Relaxed crystal structures

BaPbTeO6 (P312), relaxed in HSE06:
{"group": "P312", "cell": {"a": 5.475, "c": 5.737}, "sites": [["Ba", "1a", 0, 0, 0], ["Pb", "1d", "1/3", "2/3", 0.5], ["Te", "1f", "2/3", "1/3", 0.5], ["O", "6l", 0.3952, 0.0311, 0.6947]]}

BaGaIO6 (P312), relaxed in HSE06:
{"group": "P312", "cell": {"a": 5.162, "c": 5.799}, "sites": [["Ba", "1a", 0, 0, 0], ["Ga", "1d", "1/3", "2/3", 0.5], ["I", "1f", "2/3", "1/3", 0.5], ["O", "6l", 0.3922, 0.0164, 0.6856]]}
